Relaxed surfaces of Bi12SiO20 (I23)

Miller indices refer to the conventional cell with roughly a = 10.1 Å. A slab's termination, or an adsorbate's site, needn't be the most stable one. Unless it was free, the lattice is the bulk crystal's, which may come from another functional.

A (332) slab (60 Bi, 100 O and 5 Si atoms), relaxed in r2SCAN with the first 66 atoms held:
165
Lattice="14.3498 0 0 0 16.8267 0 0 0 26.2067" pbc="T T F"
Bi 1.378 13.136 11.029
Bi 5.797 1.875 11.119
O 8.014 9.659 11.166
Bi 11.954 11.4 11.336
O 2.753 14.815 11.481
O 4.346 0.28 11.634
O 10.004 0.28 11.634
O 11.817 6.515 11.557
Bi 2.396 5.596 11.748
O 4.447 6.437 11.735
O 7.175 7.045 11.695
Bi 1.018 9.049 11.751
Bi 6.157 9.01 11.833
Bi 10.717 15.012 11.772
O 12.656 13.268 11.912
O 9.064 5.006 11.988
O 9.903 11.925 11.992
O 4.422 3.293 12.126
Bi 10.808 3.642 12.093
O 0 4.496 12.131
Bi 9.339 7.056 12.179
O 2.533 11.836 12.165
Bi 5.011 12.661 12.187
O 7.175 15.584 12.406
O 1.348 2.197 12.538
O 13.002 2.197 12.538
Bi 6.029 5.32 12.486
O 7.175 12.281 12.487
O 13.511 8.947 12.676
O 1.694 7.23 12.822
Bi 1.146 16.382 12.816
Si 0 3.059 12.944
O 12.461 15.798 12.89
Bi 8.553 0.898 13.192
Bi 12.972 6.465 13.282
O 0.839 14.248 13.329
Bi 4.779 15.989 13.499
O 9.927 2.577 13.644
O 4.642 11.104 13.72
O 2.829 4.869 13.797
O 11.521 4.869 13.797
Bi 3.542 2.774 13.935
Bi 9.571 10.185 13.911
O 11.622 11.026 13.899
O 0 11.634 13.858
Bi 8.193 13.638 13.914
Bi 13.332 13.599 13.997
O 5.481 1.03 14.076
O 1.889 9.595 14.152
O 2.728 16.514 14.155
O 11.597 7.882 14.29
Bi 3.633 8.231 14.256
O 7.175 9.085 14.294
Bi 2.164 11.645 14.342
O 9.708 16.426 14.329
Bi 12.186 0.423 14.35
O 0 3.347 14.57
Bi 13.204 9.909 14.649
O 0 0.043 14.65
O 5.827 6.786 14.701
O 8.523 6.786 14.701
O 6.336 13.536 14.84
Bi 8.321 4.144 14.979
O 8.869 11.819 14.985
O 5.286 3.561 15.053
Si 7.175 7.648 15.107
O 12.113 13.596 7.23
Bi 2.565 12.74 7.45
O 3.931 11.036 7.665
Bi 11.279 11.632 7.671
Bi 1.22 16.714 7.794
O 0.648 12.013 7.881
O 12.92 10.38 8.158
O 1.937 14.856 8.239
Bi 0.873 7.149 8.505
O 1.074 9.435 8.524
O 13.651 16.42 8.455
O 12.916 6.45 8.591
Si 0.09 10.704 8.705
Bi 12.929 14.227 9.002
O 9.965 10.234 9.098
Bi 8.478 8.874 9.183
O 1.05 5.049 9.332
Bi 4.697 6.681 9.507
Bi 9.596 0.78 9.606
O 4.432 2.018 9.567
O 0.057 2.418 9.585
Bi 3.635 10.451 9.599
O 2.945 12.601 9.554
O 11.382 12.563 9.563
O 1.974 0.43 9.719
O 11.483 1.885 9.697
O 2.751 7.281 9.745
O 5.478 8.553 9.726
Bi 13.566 4.383 9.919
Bi 8.403 4.594 9.883
Bi 12.214 7.857 9.928
O 11.483 15.601 9.894
O 9.599 7.268 9.967
Bi 3.893 15.718 9.975
O 7.323 16.798 10.072
Bi 2.356 2.418 10.302
O 14.344 11.082 10.301
Bi 13.108 0.811 10.367
O 8.757 2.628 10.403
O 0.019 7.6 10.426
O 5.785 14.555 10.437
O 6.438 4.528 10.472
O 8.482 14.369 10.487
O 5.366 11.158 10.728
Bi 8.327 12.132 10.652
Si 7.183 15.342 10.804
O 7.989 1.947 15.317
Bi 1.363 5.519 15.368
Bi 5.754 11.036 15.586
Bi 11.908 3.728 15.807
O 2.848 7.064 15.763
O 11.863 15.724 15.844
O 4.385 9.338 15.921
O 9.834 9.4 15.916
O 4.539 15.696 15.948
Bi 6.2 1.313 16.093
O 9.934 4.337 16.22
O 12.738 5.664 16.204
Bi 10.759 7.364 16.204
O 8.985 14.125 16.161
O 7.198 16.24 16.228
Bi 1.028 1.3 16.252
Bi 5.275 5.249 16.314
O 4.178 12.318 16.304
O 14.048 13.661 16.332
Bi 2.54 14.828 16.336
Bi 9.777 16.009 16.534
O 2.475 4.24 16.572
Bi 10.603 12.669 16.58
O 7.15 4.575 16.707
O 7.046 7.963 16.694
Bi 6.061 14.507 16.743
O 12.527 8.406 16.933
O 13.174 11.195 17.031
O 13.477 1.35 17.145
O 1.403 11.771 17.213
O 1.517 16.35 17.28
Si 14.246 12.38 17.408
Bi 1.113 8.572 17.496
O 0.865 6.266 17.699
Bi 8.741 9.694 17.772
Bi 13.093 15.044 17.788
Bi 4.858 8.633 17.91
O 11.085 14.365 17.913
O 12.36 3.825 18.053
O 5.425 10.58 18.083
O 9.83 11.516 18.06
O 3.422 14.146 18.132
Bi 3.381 12.027 18.237
O 1.269 2.505 18.373
Bi 13.124 5.889 18.37
O 10.274 8.519 18.472
O 2.837 8.995 18.529
Bi 12.314 9.697 18.57
Bi 2.011 4.466 18.67
O 13.856 13.173 18.759
Bi 13.583 2.401 19.023
O 14.172 8.745 19.11
O 0.052 4.503 19.523

A (111) slab (48 Bi, 80 O and 4 Si atoms), relaxed in r2SCAN with the first 52 atoms held:
132
Lattice="14.3498 0 0 7.1749 12.4273 0 0 0 25.6631" pbc="T T F"
Bi 8.193 1.963 10.792
Bi 4.779 4.35 10.792
Bi 8.553 6.114 10.792
Bi 13.332 1.911 10.866
Si 14.35 8.285 10.924
Bi 20.379 10.59 10.866
Bi 9.339 12.354 10.866
O 17.078 4.753 11.529
O 9.927 7.688 11.529
O 16.044 12.413 11.529
O 6.336 1.702 11.685
O 9.708 4.636 11.685
O 5.481 6.089 11.685
Bi 12.186 5.444 11.85
Bi 17.892 7.831 11.85
Bi 12.972 11.579 11.85
O 14.35 5.018 12.079
O 11.521 9.918 12.079
O 17.179 9.918 12.079
O 14.35 8.285 12.575
O 4.422 0.372 13.088
Bi 10.808 0.722 13.117
Bi 2.396 2.706 13.117
O 11.817 3.644 13.088
O 5.286 8.411 13.088
Bi 8.321 8.999 13.117
O 14.35 1.557 13.303
O 9.064 2.083 13.251
O 4.447 3.536 13.251
O 7.175 4.142 13.317
O 8.014 6.808 13.251
O 8.523 11.649 13.303
O 20.177 11.649 13.303
Bi 15.368 6.106 13.721
Bi 11.954 8.493 13.721
Bi 15.728 10.256 13.721
Bi 6.029 2.305 13.795
Bi 9.339 4.069 13.795
Bi 6.157 6.053 13.795
Si 0 0 13.853
O 16.044 4.128 14.458
O 9.903 8.896 14.458
O 17.102 11.83 14.458
O 13.511 5.844 14.614
O 16.883 8.779 14.614
O 12.656 10.232 14.614
Bi 12.972 3.294 14.779
Bi 19.361 9.587 14.779
Bi 10.717 11.974 14.779
O 2.829 1.633 15.008
O 11.521 1.633 15.008
O 7.175 9.16 15.008
O 5.725 0.003 7.169
Bi 8.102 0.796 7.244
Bi 3.813 5.013 7.244
O 11.485 4.956 7.169
Bi 9.609 6.619 7.244
O 4.315 7.468 7.169
O 14.35 8.285 7.466
O 16.243 6.039 7.642
O 11.458 7.769 7.642
O 15.349 11.047 7.642
O 8.494 3.284 7.751
O 5.772 3.43 7.751
O 7.259 5.713 7.751
Bi 15.566 2.139 8.068
Bi 13.045 6.552 8.07
Bi 16.503 8.022 8.07
Bi 8.419 10.304 8.068
Bi 13.501 10.281 8.07
Bi 19.064 12.411 8.068
Si 7.175 4.142 8.235
O 9.968 0.707 8.373
O 2.804 3.441 8.373
O 8.753 8.279 8.373
O 2.225 0.443 8.672
Bi 5.034 1.215 8.707
O 12.854 1.706 8.672
Bi 10.781 3.753 8.707
Bi 5.71 7.46 8.707
O 6.446 10.279 8.672
O 7.177 0.923 9.145
O 4.386 5.751 9.145
O 9.962 5.754 9.145
O 7.175 4.142 9.895
O 15.184 2.647 10.119
O 12.518 4.338 10.072
O 18.684 8.672 10.072
O 9.051 10.382 10.119
O 11.848 11.845 10.072
O 18.815 11.826 10.119
Bi 15.491 4.964 10.233
Bi 10.903 8.957 10.233
Bi 16.656 10.934 10.233
O 13.028 7.507 10.279
O 15.684 7.529 10.279
O 14.337 9.818 10.279
O 0 0 10.53
O 0 0 15.477
O 5.335 0.215 15.807
O 11.496 4.512 15.807
O 4.694 7.7 15.807
O 16.108 6.237 15.974
O 11.698 7.786 15.974
O 15.244 10.831 15.974
O 6.082 3.044 16.194
O 8.673 3.745 16.194
O 6.77 5.638 16.194
Bi 8.346 0.579 16.277
Bi 3.503 4.91 16.277
Bi 9.676 6.939 16.277
O 14.35 8.285 16.608
Bi 13.068 6.398 16.701
Bi 16.625 8.118 16.701
Bi 13.357 10.339 16.701
Bi 12.005 0.578 16.857
Bi 1.673 1.742 16.857
Si 7.175 4.142 16.856
Bi 7.846 10.107 16.857
O 3.092 0.384 17.412
O 12.471 2.486 17.412
O 5.962 9.557 17.412
O 9.998 0.713 17.481
O 2.794 3.412 17.481
O 8.733 8.302 17.481
Bi 5.227 1.415 17.587
Bi 10.511 3.819 17.587
Bi 5.787 7.193 17.587
O 6.968 0.132 17.851
O 10.752 5.968 17.851
O 3.805 6.327 17.851
O 7.175 4.142 18.414
